Relaxed structures: Pn-3m Cu2O(110) on Pnma Ca2Si(011)

3 cells of Cu2O(110) on 1 of Ca2Si(011), with [1-11] along [100]; the film is strained by +3.4% and −1.8% in the plane and −1.4% along its normal. The learned potential PET-MAD placed the film on the substrate, for up to three pairs of terminations. DFT then relaxed up to 6 Å on each side of the interface, with the rest of the substrate held and the rest of the film rigid, and the same atoms of each slab alone.

The interface (48 Ca, 96 Cu, 48 O and 24 Si atoms), relaxed in r2SCAN+rVV10:
216
Lattice="7.5898 0 0 0 10.2027 0 0 0 60.48" pbc="T T F"
Ca 3.218 3.831 6.767
Ca 0.566 8.937 6.775
Ca 6.279 1.594 7.464
Ca 5.104 6.696 7.465
Si 1.706 1.427 7.715
Si 2.087 6.526 7.713
Si 5.488 4.102 8.843
Si 5.892 9.206 8.844
Ca 0.838 4.049 8.887
Ca 2.957 9.148 8.883
Ca 3.777 2.068 10.109
Ca 0.018 7.175 10.113
Ca 0.188 0.818 10.587
Ca 3.606 5.918 10.586
Ca 6.418 3.941 11.717
Ca 4.967 9.042 11.717
Si 1.874 3.711 11.84
Si 1.921 8.812 11.84
Si 5.669 1.395 13.078
Si 5.716 6.496 13.078
Ca 2.623 1.166 13.2
Ca 1.172 6.267 13.2
Ca 3.94 4.253 14.276
Ca 7.444 9.355 14.276
Ca 0.145 3.12 14.882
Ca 3.65 8.221 14.882
Ca 4.967 1.106 15.958
Ca 6.418 6.207 15.958
Si 1.921 0.877 16.081
Si 1.874 5.978 16.081
Si 5.669 3.662 17.319
Si 5.716 8.763 17.319
Ca 2.623 3.432 17.442
Ca 1.172 8.534 17.442
Ca 7.444 1.419 18.518
Ca 3.94 6.52 18.518
Ca 3.65 0.285 19.124
Ca 0.145 5.386 19.124
Ca 4.967 3.373 20.2
Ca 6.418 8.474 20.2
Si 1.921 3.143 20.322
Si 1.874 8.245 20.322
Si 5.716 0.827 21.56
Si 5.669 5.928 21.56
Ca 1.172 0.598 21.683
Ca 2.623 5.699 21.683
Ca 7.444 3.685 22.759
Ca 3.94 8.787 22.759
Ca 3.65 2.552 23.365
Ca 0.145 7.653 23.365
Ca 6.418 0.538 24.441
Ca 4.967 5.639 24.441
Si 1.874 0.309 24.564
Si 1.921 5.41 24.564
Si 5.716 3.094 25.801
Si 5.669 8.195 25.801
Ca 1.152 2.843 25.865
Ca 2.679 7.968 25.906
Ca 7.514 5.876 26.915
Ca 3.97 0.874 27.189
Ca 0.363 9.995 27.534
Ca 3.416 4.78 27.64
Ca 5.223 7.881 28.61
Si 1.753 2.538 28.704
Ca 6.37 2.965 28.74
Si 1.89 7.58 28.763
Si 5.894 0.28 29.652
Si 5.317 5.343 30.073
Cu 0.434 1.347 30.221
Cu 3.245 6.417 30.165
Ca 0.704 5.3 30.883
Ca 3.461 9.287 31.112
Ca 0.172 8.803 31.218
Ca 3.105 2.184 31.489
Cu 6.041 1.311 31.742
Cu 5.785 3.836 31.676
Cu 5.178 6.848 31.725
O 1.63 0.235 31.843
Cu 3.631 4.95 32.107
Cu 0.279 2.734 32.263
O 1.855 3.884 32.259
O 4.414 0.543 32.51
O 0.426 6.926 32.472
Cu 2.246 7.139 32.779
O 3.982 7.893 32.877
O 4.548 3.379 33.077
Cu 5.44 9.482 33.457
Cu 1.761 9.922 33.639
Cu 1.56 4.614 33.895
Cu 7.061 7.615 33.899
Cu 6.043 2.778 33.992
Cu 4.349 6.59 34.12
Cu 3.902 1.177 34.163
O 6.072 8.672 35.187
O 7.174 2.025 35.282
O 2.252 9.024 35.257
Cu 6.709 0.235 35.376
Cu 1.409 2.086 35.361
O 4.908 5.428 35.415
O 0.994 5.538 35.387
Cu 1.681 7.268 35.393
Cu 4.028 3.808 35.452
Cu 6.746 5.447 35.459
O 3.222 2.15 35.568
Cu 4.134 8.905 35.566
Cu 4.133 1.198 36.825
Cu 6.662 2.899 36.824
Cu 1.603 4.599 36.825
Cu 4.132 6.3 36.824
Cu 6.663 8 36.825
Cu 1.602 9.7 36.824
O 0.915 0.343 38.302
O 4.817 0.349 38.303
Cu 6.66 0.344 38.301
Cu 1.6 2.047 38.303
Cu 4.131 3.745 38.301
O 5.975 3.744 38.302
O 2.287 3.75 38.303
Cu 6.66 5.448 38.303
Cu 1.601 7.146 38.301
O 3.445 7.144 38.302
O 7.347 7.151 38.303
Cu 4.13 8.849 38.303
Cu 4.132 1.198 39.779
Cu 6.663 2.898 39.78
Cu 1.602 4.599 39.779
Cu 4.133 6.299 39.78
Cu 6.662 8 39.779
Cu 1.603 9.7 39.78
Cu 6.66 0.347 41.259
Cu 1.601 2.045 41.257
O 3.445 2.043 41.258
O 7.347 2.05 41.258
Cu 4.13 3.748 41.259
O 0.915 5.444 41.258
Cu 6.66 5.445 41.257
O 4.817 5.451 41.258
Cu 1.6 7.149 41.259
Cu 4.131 8.846 41.257
O 5.975 8.845 41.258
O 2.287 8.852 41.258
Cu 4.133 1.198 42.736
Cu 6.662 2.899 42.735
Cu 1.603 4.599 42.736
Cu 4.132 6.3 42.735
Cu 6.663 8 42.736
Cu 1.602 9.7 42.735
O 0.915 0.343 44.213
O 4.817 0.349 44.213
Cu 6.66 0.344 44.212
Cu 1.6 2.047 44.214
Cu 4.131 3.745 44.212
O 5.975 3.744 44.213
O 2.287 3.75 44.213
Cu 6.66 5.448 44.214
Cu 1.601 7.146 44.212
O 3.445 7.144 44.213
O 7.347 7.151 44.213
Cu 4.13 8.849 44.214
Cu 4.132 1.198 45.69
Cu 6.663 2.898 45.691
Cu 1.602 4.599 45.69
Cu 4.133 6.299 45.691
Cu 6.662 8 45.69
Cu 1.603 9.7 45.691
Cu 6.66 0.347 47.169
Cu 1.601 2.045 47.167
O 3.445 2.043 47.168
O 7.347 2.05 47.168
Cu 4.13 3.748 47.169
O 0.915 5.444 47.168
Cu 6.66 5.445 47.167
O 4.817 5.451 47.168
Cu 1.6 7.149 47.169
Cu 4.131 8.846 47.167
O 5.975 8.845 47.168
O 2.287 8.852 47.168
Cu 4.133 1.198 48.646
Cu 6.662 2.899 48.645
Cu 1.603 4.599 48.646
Cu 4.132 6.3 48.645
Cu 6.663 8 48.646
Cu 1.602 9.7 48.645
O 4.843 0.32 50.073
Cu 6.691 0.31 50.102
Cu 1.674 1.992 50.111
O 2.313 3.721 50.073
Cu 4.161 3.711 50.102
Cu 6.734 5.393 50.111
Cu 1.631 7.112 50.102
O 7.373 7.122 50.073
Cu 4.204 8.794 50.111
O 0.95 0.296 50.152
O 6.01 3.697 50.152
O 3.48 7.098 50.152
Cu 4.043 1.305 51.425
Cu 1.513 4.705 51.425
Cu 6.573 8.106 51.425
Cu 6.76 2.837 51.619
Cu 4.23 6.238 51.619
Cu 1.7 9.639 51.619
Cu 6.908 0.265 52.942
Cu 1.704 1.866 52.907
Cu 4.378 3.666 52.942
Cu 6.764 5.267 52.907
Cu 1.848 7.067 52.942
Cu 4.234 8.668 52.907
O 7.494 1.964 53.035
O 4.964 5.365 53.035
O 2.434 8.766 53.035
O 3.546 2.024 53.099
O 1.016 5.425 53.099
O 6.076 8.826 53.099
Cu 4.715 0.664 53.699
Cu 2.185 4.065 53.699
Cu 7.245 7.466 53.699

The strained slab of Pn-3m Cu2O(110) alone (96 Cu and 48 O atoms), relaxed in r2SCAN+rVV10:
144
Lattice="7.5898 0 0 0 10.2027 0 0 0 35.84" pbc="T T F"
Cu 6.734 2.652 6.997
Cu 4.506 5.621 7.153
Cu 2.966 0.309 7.291
O 1.02 0.219 7.373
O 5.541 4.03 7.514
O 3.51 7.14 7.483
Cu 6.751 0.307 7.598
Cu 1.321 2.016 7.6
O 1.907 3.702 7.636
O 4.879 0.303 7.654
Cu 1.692 7.148 7.806
O 7.477 7.157 7.753
Cu 4.436 8.699 7.779
Cu 3.716 3.48 7.869
Cu 6.772 5.483 7.889
Cu 1.366 4.598 9.122
Cu 6.701 8.055 9.121
Cu 1.381 9.72 9.07
Cu 4.254 1.242 9.176
Cu 6.185 3.268 9.246
Cu 3.832 6.556 9.277
Cu 6.543 0.481 10.539
O 3.271 2.084 10.531
O 7.142 2.225 10.511
O 5.883 8.959 10.529
Cu 1.409 2.14 10.551
Cu 3.937 3.808 10.581
O 4.636 5.517 10.607
O 0.758 5.568 10.583
Cu 6.493 5.556 10.599
Cu 1.523 7.254 10.575
Cu 4.024 8.949 10.563
O 2.168 8.991 10.585
Cu 3.968 1.315 12.038
Cu 6.497 3.016 12.037
Cu 1.438 4.716 12.038
Cu 3.967 6.417 12.037
Cu 6.498 8.117 12.038
Cu 1.437 9.818 12.037
O 0.75 0.46 13.515
O 4.652 0.466 13.515
Cu 6.496 0.461 13.514
Cu 1.435 2.164 13.516
O 2.122 3.867 13.515
Cu 3.966 3.862 13.514
O 5.81 3.861 13.515
Cu 6.495 5.565 13.516
Cu 1.436 7.263 13.514
O 3.28 7.261 13.515
O 7.182 7.268 13.515
Cu 3.965 8.966 13.516
Cu 3.967 1.315 14.992
Cu 6.498 3.015 14.993
Cu 1.437 4.716 14.992
Cu 3.968 6.416 14.993
Cu 6.497 8.117 14.992
Cu 1.438 9.817 14.993
Cu 6.495 0.464 16.471
Cu 1.436 2.162 16.47
O 3.28 2.16 16.47
O 7.182 2.167 16.471
Cu 3.965 3.865 16.471
O 0.75 5.561 16.47
O 4.652 5.568 16.471
Cu 6.496 5.562 16.47
Cu 1.435 7.266 16.471
O 2.122 8.969 16.471
Cu 3.966 8.963 16.47
O 5.81 8.962 16.47
Cu 3.968 1.315 17.948
Cu 6.497 3.016 17.947
Cu 1.438 4.716 17.948
Cu 3.967 6.417 17.947
Cu 6.498 8.117 17.948
Cu 1.437 9.818 17.947
O 0.75 0.46 19.426
O 4.652 0.466 19.426
Cu 6.496 0.461 19.425
Cu 1.435 2.164 19.427
O 2.122 3.867 19.426
Cu 3.966 3.862 19.425
O 5.81 3.861 19.426
Cu 6.495 5.565 19.427
Cu 1.436 7.263 19.425
O 3.28 7.261 19.426
O 7.182 7.268 19.426
Cu 3.965 8.966 19.427
Cu 3.967 1.315 20.902
Cu 6.498 3.015 20.904
Cu 1.437 4.716 20.902
Cu 3.968 6.416 20.904
Cu 6.497 8.117 20.902
Cu 1.438 9.817 20.904
Cu 6.495 0.464 22.382
Cu 1.436 2.162 22.38
O 3.28 2.16 22.381
O 7.182 2.167 22.381
Cu 3.965 3.865 22.382
O 0.75 5.561 22.381
O 4.652 5.568 22.381
Cu 6.496 5.562 22.38
Cu 1.435 7.266 22.382
O 2.122 8.969 22.381
Cu 3.966 8.963 22.38
O 5.81 8.962 22.381
Cu 3.968 1.315 23.859
Cu 6.497 3.016 23.858
Cu 1.438 4.716 23.859
Cu 3.967 6.417 23.858
Cu 6.498 8.117 23.859
Cu 1.437 9.818 23.858
O 4.678 0.437 25.286
Cu 6.526 0.427 25.315
Cu 1.509 2.11 25.323
O 2.148 3.838 25.286
Cu 3.997 3.828 25.315
Cu 6.569 5.51 25.323
Cu 1.467 7.229 25.315
O 7.208 7.239 25.286
Cu 4.039 8.911 25.323
O 0.785 0.413 25.365
O 5.845 3.814 25.365
O 3.315 7.215 25.365
Cu 3.878 1.422 26.637
Cu 1.348 4.822 26.637
Cu 6.408 8.223 26.637
Cu 6.595 2.955 26.832
Cu 4.065 6.355 26.832
Cu 1.535 9.756 26.832
Cu 1.539 1.983 28.12
Cu 6.599 5.384 28.12
Cu 4.069 8.785 28.12
Cu 6.743 0.382 28.154
O 7.329 2.082 28.248
Cu 4.213 3.783 28.154
O 4.799 5.482 28.248
Cu 1.683 7.184 28.154
O 2.269 8.883 28.248
O 3.381 2.141 28.311
O 0.852 5.542 28.311
O 5.911 8.943 28.311
Cu 4.55 0.781 28.911
Cu 2.02 4.182 28.911
Cu 7.08 7.583 28.911
